Relaxed structures from a DFT study of CH2 adsorbed on Si-terminated CoSi2(111) precovered with 5.4 Cl per nm²

They can include metastable forms and reference structures, such as a clean host or a free molecule. Learned potentials proposed many of the starting structures, and made any amorphous part.

A slab (CCl6Co36H2Si72), relaxed in rev-vdW-DF2 with the first 54 atoms held:
117
Lattice="11.3475 0 0 -5.6737 9.8272 0 0 0 25" pbc="T T F"
Si 0 2.184 6
Si 3.783 2.184 6
Si 7.565 2.184 6
Si -1.891 5.46 6
Si 1.891 5.46 6
Si 5.674 5.46 6
Si -3.782 8.735 6
Si 0 8.735 6
Si 3.783 8.735 6
Co 1.891 1.092 6.772
Co 5.674 1.092 6.772
Co 9.456 1.092 6.772
Co 0 4.368 6.772
Co 3.783 4.368 6.772
Co 7.565 4.368 6.772
Co -1.891 7.643 6.772
Co 1.891 7.643 6.772
Co 5.674 7.643 6.772
Si 0 0 7.544
Si 3.783 0 7.544
Si 7.565 0 7.544
Si -1.891 3.276 7.544
Si 1.891 3.276 7.544
Si 5.674 3.276 7.544
Si -3.783 6.552 7.544
Si 0 6.552 7.544
Si 3.783 6.552 7.544
Si 1.891 1.092 9.088
Si 5.674 1.092 9.088
Si 9.456 1.092 9.088
Si 0 4.368 9.088
Si 3.783 4.368 9.088
Si 7.565 4.368 9.088
Si -1.891 7.643 9.088
Si 1.891 7.643 9.088
Si 5.674 7.643 9.088
Co 0 0 9.861
Co 3.783 0 9.861
Co 7.565 0 9.861
Co -1.891 3.276 9.861
Co 1.891 3.276 9.861
Co 5.674 3.276 9.861
Co -3.783 6.552 9.861
Co 0 6.552 9.861
Co 3.783 6.552 9.861
Si 0 2.184 10.633
Si 3.783 2.184 10.633
Si 7.565 2.184 10.633
Si -1.891 5.46 10.633
Si 1.891 5.46 10.633
Si 5.674 5.46 10.633
Si -3.782 8.735 10.633
Si 0 8.735 10.633
Si 3.783 8.735 10.633
Si 5.665 3.278 12.125
Si -3.763 6.542 12.131
Si -1.877 9.822 12.136
Si -1.839 3.232 12.156
Si 1.889 3.255 12.16
Si 0.055 6.524 12.159
Si 3.803 6.559 12.158
Si 1.954 9.802 12.169
Si 5.674 9.824 12.157
Co 7.582 2.174 12.874
Co 3.809 2.161 13.013
Co -1.837 5.429 12.965
Co 5.715 5.443 13.015
Co -3.746 8.714 13.003
Co 0.047 8.716 12.953
Co -0.014 2.142 13.117
Co 1.931 5.442 13.053
Co 3.812 8.751 13.11
Si 1.903 1.079 13.546
Si 5.708 1.094 13.493
Si 7.594 4.338 13.468
Si 3.807 4.354 13.542
Si -1.862 7.633 13.494
Si 5.694 7.634 13.541
Si 0.015 4.351 13.605
Si 1.903 7.644 13.627
Si 9.363 1.135 13.755
Si 7.107 2.471 15.163
Si -2.522 5.827 15.172
Si -0.599 9.09 15.188
Si 3.189 2.528 15.306
Si 1.265 5.8 15.319
Si 5.069 5.791 15.296
Si -4.394 9.084 15.3
Si -0.64 2.517 15.399
Si 3.192 9.096 15.395
Co 5.107 1.464 15.631
Co 6.951 4.686 15.581
Co -2.508 8.011 15.623
Co 1.27 1.451 15.66
Co -0.673 4.734 15.746
Co 3.15 4.728 15.656
Co 5.059 7.977 15.659
Co 1.253 8.003 15.805
Co 8.853 1.398 16.137
Si -0.66 6.912 16.5
Si 3.185 0.363 16.593
Si 6.891 0.35 16.556
Si 1.273 3.63 16.642
Si 5.086 3.627 16.594
Si 6.952 6.879 16.585
Si 10.815 0.285 16.748
Si 8.773 3.758 16.68
Si 3.173 6.883 16.667
C 8.748 2.469 17.957
H 7.813 2.34 18.514
H 9.629 2.32 18.589
Cl 7.15 6.733 18.648
Cl 3.373 0.289 18.659
Cl 1.282 3.6 18.718
Cl 5.127 3.58 18.671
Cl 3.22 6.872 18.739
Cl 11.123 0.086 18.791

A slab (CCl6Co36H2Si72), relaxed in rev-vdW-DF2 with the first 54 atoms held:
117
Lattice="11.3475 0 0 -5.6737 9.8272 0 0 0 25" pbc="T T F"
Si 0 2.184 6
Si 3.783 2.184 6
Si 7.565 2.184 6
Si -1.891 5.46 6
Si 1.891 5.46 6
Si 5.674 5.46 6
Si -3.782 8.735 6
Si 0 8.735 6
Si 3.783 8.735 6
Co 1.891 1.092 6.772
Co 5.674 1.092 6.772
Co 9.456 1.092 6.772
Co 0 4.368 6.772
Co 3.783 4.368 6.772
Co 7.565 4.368 6.772
Co -1.891 7.643 6.772
Co 1.891 7.643 6.772
Co 5.674 7.643 6.772
Si 0 0 7.544
Si 3.783 0 7.544
Si 7.565 0 7.544
Si -1.891 3.276 7.544
Si 1.891 3.276 7.544
Si 5.674 3.276 7.544
Si -3.783 6.552 7.544
Si 0 6.552 7.544
Si 3.783 6.552 7.544
Si 1.891 1.092 9.088
Si 5.674 1.092 9.088
Si 9.456 1.092 9.088
Si 0 4.368 9.088
Si 3.783 4.368 9.088
Si 7.565 4.368 9.088
Si -1.891 7.643 9.088
Si 1.891 7.643 9.088
Si 5.674 7.643 9.088
Co 0 0 9.861
Co 3.783 0 9.861
Co 7.565 0 9.861
Co -1.891 3.276 9.861
Co 1.891 3.276 9.861
Co 5.674 3.276 9.861
Co -3.783 6.552 9.861
Co 0 6.552 9.861
Co 3.783 6.552 9.861
Si 0 2.184 10.633
Si 3.783 2.184 10.633
Si 7.565 2.184 10.633
Si -1.891 5.46 10.633
Si 1.891 5.46 10.633
Si 5.674 5.46 10.633
Si -3.782 8.735 10.633
Si 0 8.735 10.633
Si 3.783 8.735 10.633
Si 5.663 3.278 12.136
Si -3.751 6.536 12.133
Si 0.042 6.532 12.146
Si -5.666 9.822 12.148
Si -1.86 9.813 12.14
Si -1.852 3.236 12.154
Si 1.883 3.252 12.155
Si 3.804 6.561 12.152
Si 1.943 9.812 12.164
Co 7.565 2.184 12.887
Co 3.798 2.162 12.995
Co -1.839 5.426 12.996
Co 1.929 5.44 13.023
Co 5.709 5.45 13.002
Co -3.736 8.71 13.001
Co 0.057 8.719 13.002
Co -0.019 2.133 13.104
Co 3.821 8.761 13.09
Si 1.899 1.074 13.534
Si 5.694 1.099 13.535
Si 7.589 4.349 13.501
Si 3.797 4.358 13.542
Si -1.857 7.629 13.514
Si 5.699 7.64 13.527
Si 0.024 4.348 13.573
Si 1.922 7.63 13.582
Si 9.354 1.141 13.74
Si 7.103 2.475 15.167
Si -2.512 5.852 15.224
Si -0.629 9.08 15.245
Si 3.173 2.506 15.272
Si 1.266 5.794 15.322
Si 5.078 5.82 15.259
Si -4.409 9.093 15.288
Si -0.653 2.513 15.378
Si 3.183 9.108 15.366
Co 1.254 1.454 15.647
Co 6.953 4.697 15.636
Co -2.538 8.027 15.619
Co 5.044 7.994 15.641
Co 5.1 1.46 15.704
Co -0.67 4.723 15.677
Co 3.172 4.715 15.687
Co 1.25 8.005 15.704
Co 8.849 1.4 16.14
Si 5.095 3.622 16.438
Si 6.905 0.323 16.557
Si 3.156 0.359 16.616
Si 1.249 3.63 16.624
Si -0.67 6.918 16.613
Si 3.156 6.905 16.632
Si 6.94 6.904 16.599
Si 10.806 0.286 16.747
Si 8.805 3.761 16.68
C 8.741 2.47 17.955
H 7.791 2.358 18.491
H 9.604 2.302 18.606
Cl 3.334 0.379 18.684
Cl 1.301 3.599 18.698
Cl 7.032 6.716 18.665
Cl -0.605 6.876 18.686
Cl 3.201 6.871 18.704
Cl 11.11 0.091 18.791

A slab (CCl6Co36H2Si72), relaxed in rev-vdW-DF2 with the first 54 atoms held:
117
Lattice="11.3475 0 0 -5.6737 9.8272 0 0 0 25" pbc="T T F"
Si 0 2.184 6
Si 3.783 2.184 6
Si 7.565 2.184 6
Si -1.891 5.46 6
Si 1.891 5.46 6
Si 5.674 5.46 6
Si -3.782 8.735 6
Si 0 8.735 6
Si 3.783 8.735 6
Co 1.891 1.092 6.772
Co 5.674 1.092 6.772
Co 9.456 1.092 6.772
Co 0 4.368 6.772
Co 3.783 4.368 6.772
Co 7.565 4.368 6.772
Co -1.891 7.643 6.772
Co 1.891 7.643 6.772
Co 5.674 7.643 6.772
Si 0 0 7.544
Si 3.783 0 7.544
Si 7.565 0 7.544
Si -1.891 3.276 7.544
Si 1.891 3.276 7.544
Si 5.674 3.276 7.544
Si -3.783 6.552 7.544
Si 0 6.552 7.544
Si 3.783 6.552 7.544
Si 1.891 1.092 9.088
Si 5.674 1.092 9.088
Si 9.456 1.092 9.088
Si 0 4.368 9.088
Si 3.783 4.368 9.088
Si 7.565 4.368 9.088
Si -1.891 7.643 9.088
Si 1.891 7.643 9.088
Si 5.674 7.643 9.088
Co 0 0 9.861
Co 3.783 0 9.861
Co 7.565 0 9.861
Co -1.891 3.276 9.861
Co 1.891 3.276 9.861
Co 5.674 3.276 9.861
Co -3.783 6.552 9.861
Co 0 6.552 9.861
Co 3.783 6.552 9.861
Si 0 2.184 10.633
Si 3.783 2.184 10.633
Si 7.565 2.184 10.633
Si -1.891 5.46 10.633
Si 1.891 5.46 10.633
Si 5.674 5.46 10.633
Si -3.782 8.735 10.633
Si 0 8.735 10.633
Si 3.783 8.735 10.633
Si 5.668 3.276 12.126
Si -3.752 6.536 12.142
Si 0.045 6.53 12.144
Si 3.802 6.561 12.15
Si -5.672 9.825 12.148
Si -1.86 9.814 12.14
Si -1.849 3.241 12.154
Si 1.889 3.251 12.152
Si 1.937 9.814 12.166
Co 7.574 2.187 12.892
Co 3.809 2.158 13.002
Co -1.837 5.431 12.995
Co 1.933 5.437 13.031
Co 5.709 5.447 12.998
Co -3.745 8.714 12.998
Co 0.049 8.714 13.008
Co -0.013 2.137 13.099
Co 3.814 8.759 13.081
Si 1.906 1.083 13.532
Si 5.703 1.098 13.521
Si 3.802 4.348 13.528
Si 7.586 4.348 13.508
Si -1.862 7.635 13.525
Si 5.686 7.637 13.527
Si 0.024 4.348 13.568
Si 1.919 7.631 13.582
Si 9.361 1.136 13.737
Si 7.092 2.49 15.189
Si -2.511 5.845 15.197
Si -0.643 9.094 15.246
Si 3.18 2.533 15.297
Si 1.239 5.81 15.313
Si 5.043 5.781 15.253
Si -4.417 9.111 15.252
Si -0.65 2.52 15.37
Si 3.18 9.104 15.365
Co 1.256 1.46 15.644
Co 3.128 4.735 15.636
Co 5.098 1.475 15.656
Co -0.679 4.726 15.67
Co 6.945 4.712 15.653
Co -2.552 8.025 15.657
Co 1.233 8.016 15.701
Co 5.046 7.974 15.656
Co 8.855 1.4 16.126
Si 6.889 0.341 16.545
Si 6.94 6.895 16.46
Si 3.157 0.382 16.609
Si 1.247 3.643 16.628
Si 5.06 3.639 16.598
Si -0.674 6.916 16.614
Si 3.131 6.894 16.628
Si 10.808 0.289 16.728
Si 8.801 3.757 16.683
C 8.787 2.46 17.953
H 7.858 2.325 18.517
H 9.674 2.309 18.578
Cl 3.339 0.366 18.674
Cl 1.263 3.591 18.701
Cl 5.118 3.631 18.678
Cl -0.675 6.852 18.691
Cl 3.181 6.902 18.7
Cl 11.135 0.011 18.764

A slab (CCl6Co36H2Si72), relaxed in rev-vdW-DF2 with the first 54 atoms held:
117
Lattice="11.3475 0 0 -5.6737 9.8272 0 0 0 25" pbc="T T F"
Si 0 2.184 6
Si 3.783 2.184 6
Si 7.565 2.184 6
Si -1.891 5.46 6
Si 1.891 5.46 6
Si 5.674 5.46 6
Si -3.782 8.735 6
Si 0 8.735 6
Si 3.783 8.735 6
Co 1.891 1.092 6.772
Co 5.674 1.092 6.772
Co 9.456 1.092 6.772
Co 0 4.368 6.772
Co 3.783 4.368 6.772
Co 7.565 4.368 6.772
Co -1.891 7.643 6.772
Co 1.891 7.643 6.772
Co 5.674 7.643 6.772
Si 0 0 7.544
Si 3.783 0 7.544
Si 7.565 0 7.544
Si -1.891 3.276 7.544
Si 1.891 3.276 7.544
Si 5.674 3.276 7.544
Si -3.783 6.552 7.544
Si 0 6.552 7.544
Si 3.783 6.552 7.544
Si 1.891 1.092 9.088
Si 5.674 1.092 9.088
Si 9.456 1.092 9.088
Si 0 4.368 9.088
Si 3.783 4.368 9.088
Si 7.565 4.368 9.088
Si -1.891 7.643 9.088
Si 1.891 7.643 9.088
Si 5.674 7.643 9.088
Co 0 0 9.861
Co 3.783 0 9.861
Co 7.565 0 9.861
Co -1.891 3.276 9.861
Co 1.891 3.276 9.861
Co 5.674 3.276 9.861
Co -3.783 6.552 9.861
Co 0 6.552 9.861
Co 3.783 6.552 9.861
Si 0 2.184 10.633
Si 3.783 2.184 10.633
Si 7.565 2.184 10.633
Si -1.891 5.46 10.633
Si 1.891 5.46 10.633
Si 5.674 5.46 10.633
Si -3.782 8.735 10.633
Si 0 8.735 10.633
Si 3.783 8.735 10.633
Si 5.658 3.279 12.125
Si -3.763 6.541 12.133
Si 0.041 6.529 12.145
Si -1.867 9.816 12.139
Si -1.852 3.239 12.153
Si 1.885 3.248 12.166
Si 3.809 6.556 12.154
Si -5.664 9.821 12.152
Si 1.941 9.808 12.161
Co 7.567 2.18 12.874
Co 3.8 2.159 13.014
Co -1.843 5.431 12.975
Co 1.926 5.438 13.03
Co 5.706 5.444 13.023
Co -3.743 8.716 13.016
Co 0.055 8.714 12.995
Co -0.024 2.139 13.103
Co 3.82 8.757 13.085
Si 5.7 1.096 13.506
Si 7.59 4.345 13.477
Si -1.861 7.628 13.506
Si 5.694 7.635 13.543
Si 1.896 1.078 13.562
Si 0.008 4.354 13.584
Si 3.801 4.355 13.556
Si 1.922 7.635 13.574
Si 9.349 1.135 13.735
Si 7.098 2.477 15.164
Si -2.513 5.839 15.215
Si -0.642 9.093 15.229
Si 3.188 2.528 15.282
Si 1.245 5.83 15.289
Si 5.06 5.799 15.303
Si -4.415 9.092 15.304
Si -0.67 2.5 15.359
Si 3.178 9.106 15.364
Co 5.098 1.471 15.645
Co 6.943 4.692 15.586
Co -2.54 8.02 15.61
Co 1.256 1.462 15.701
Co -0.664 4.715 15.722
Co 3.128 4.738 15.688
Co 1.233 8.023 15.693
Co 5.038 7.988 15.654
Co 8.844 1.399 16.134
Si 6.883 0.342 16.546
Si 1.265 3.633 16.499
Si 3.17 0.362 16.61
Si 5.082 3.632 16.594
Si -0.678 6.933 16.606
Si 3.14 6.911 16.639
Si 6.936 6.891 16.597
Si 10.791 0.279 16.749
Si 8.766 3.76 16.671
C 8.742 2.469 17.948
H 7.808 2.343 18.507
H 9.621 2.316 18.58
Cl 3.339 0.339 18.677
Cl 5.097 3.595 18.673
Cl 7.054 6.739 18.66
Cl -0.6 6.829 18.68
Cl 3.168 6.907 18.712
Cl 11.109 0.105 18.797

A slab (Cl6Co36Si72), relaxed in rev-vdW-DF2 with the first 54 atoms held:
114
Lattice="11.3475 0 0 -5.6737 9.8272 0 0 0 25" pbc="T T F"
Si 0 2.184 6
Si 3.783 2.184 6
Si 7.565 2.184 6
Si -1.891 5.46 6
Si 1.891 5.46 6
Si 5.674 5.46 6
Si -3.782 8.735 6
Si 0 8.735 6
Si 3.783 8.735 6
Co 1.891 1.092 6.772
Co 5.674 1.092 6.772
Co 9.456 1.092 6.772
Co 0 4.368 6.772
Co 3.783 4.368 6.772
Co 7.565 4.368 6.772
Co -1.891 7.643 6.772
Co 1.891 7.643 6.772
Co 5.674 7.643 6.772
Si 0 0 7.544
Si 3.783 0 7.544
Si 7.565 0 7.544
Si -1.891 3.276 7.544
Si 1.891 3.276 7.544
Si 5.674 3.276 7.544
Si -3.783 6.552 7.544
Si 0 6.552 7.544
Si 3.783 6.552 7.544
Si 1.891 1.092 9.088
Si 5.674 1.092 9.088
Si 9.456 1.092 9.088
Si 0 4.368 9.088
Si 3.783 4.368 9.088
Si 7.565 4.368 9.088
Si -1.891 7.643 9.088
Si 1.891 7.643 9.088
Si 5.674 7.643 9.088
Co 0 0 9.861
Co 3.783 0 9.861
Co 7.565 0 9.861
Co -1.891 3.276 9.861
Co 1.891 3.276 9.861
Co 5.674 3.276 9.861
Co -3.783 6.552 9.861
Co 0 6.552 9.861
Co 3.783 6.552 9.861
Si 0 2.184 10.633
Si 3.783 2.184 10.633
Si 7.565 2.184 10.633
Si -1.891 5.46 10.633
Si 1.891 5.46 10.633
Si 5.674 5.46 10.633
Si -3.782 8.735 10.633
Si 0 8.735 10.633
Si 3.783 8.735 10.633
Si 1.908 3.266 12.145
Si 5.685 3.269 12.131
Si -3.772 6.545 12.131
Si 3.799 6.542 12.145
Si -5.657 9.817 12.145
Si -1.881 9.821 12.131
Si -1.846 3.249 12.153
Si 0.045 6.525 12.154
Si 1.936 9.801 12.153
Co 3.816 2.164 13.012
Co 7.6 2.163 12.968
Co -1.857 5.439 12.965
Co 5.708 5.44 13.012
Co -3.749 8.716 13.012
Co 0.034 8.715 12.965
Co 0.027 2.168 13.057
Co 1.919 5.444 13.058
Co 3.81 8.719 13.056
Si 1.909 1.082 13.535
Si 5.691 1.081 13.5
Si 3.8 4.357 13.535
Si 7.583 4.357 13.5
Si -1.874 7.633 13.5
Si 5.691 7.633 13.535
Si 9.461 1.089 13.6
Si 0.004 4.365 13.6
Si 1.895 7.641 13.6
Si 6.915 2.559 15.193
Si -2.541 5.835 15.191
Si -0.649 9.11 15.192
Si -0.647 2.557 15.312
Si 3.133 2.559 15.287
Si 1.244 5.833 15.312
Si 5.023 5.835 15.288
Si -4.433 9.11 15.287
Si 3.135 9.108 15.312
Co 1.226 1.476 15.637
Co 5.015 1.472 15.623
Co 6.906 4.748 15.622
Co 3.117 4.752 15.637
Co -2.549 8.023 15.623
Co 5.008 8.027 15.637
Co 8.776 1.484 15.768
Co -0.68 4.761 15.77
Co 1.211 8.036 15.771
Si 6.879 0.395 16.502
Si 8.771 3.672 16.502
Si -0.686 6.947 16.504
Si 3.112 0.386 16.598
Si 10.697 0.375 16.648
Si 1.241 3.651 16.648
Si 5.004 3.663 16.597
Si 3.132 6.927 16.649
Si 6.896 6.939 16.599
Cl 3.235 0.316 18.667
Cl 10.746 0.348 18.718
Cl 1.29 3.622 18.718
Cl 5.126 3.592 18.665
Cl 3.182 6.898 18.719
Cl 7.016 6.868 18.668
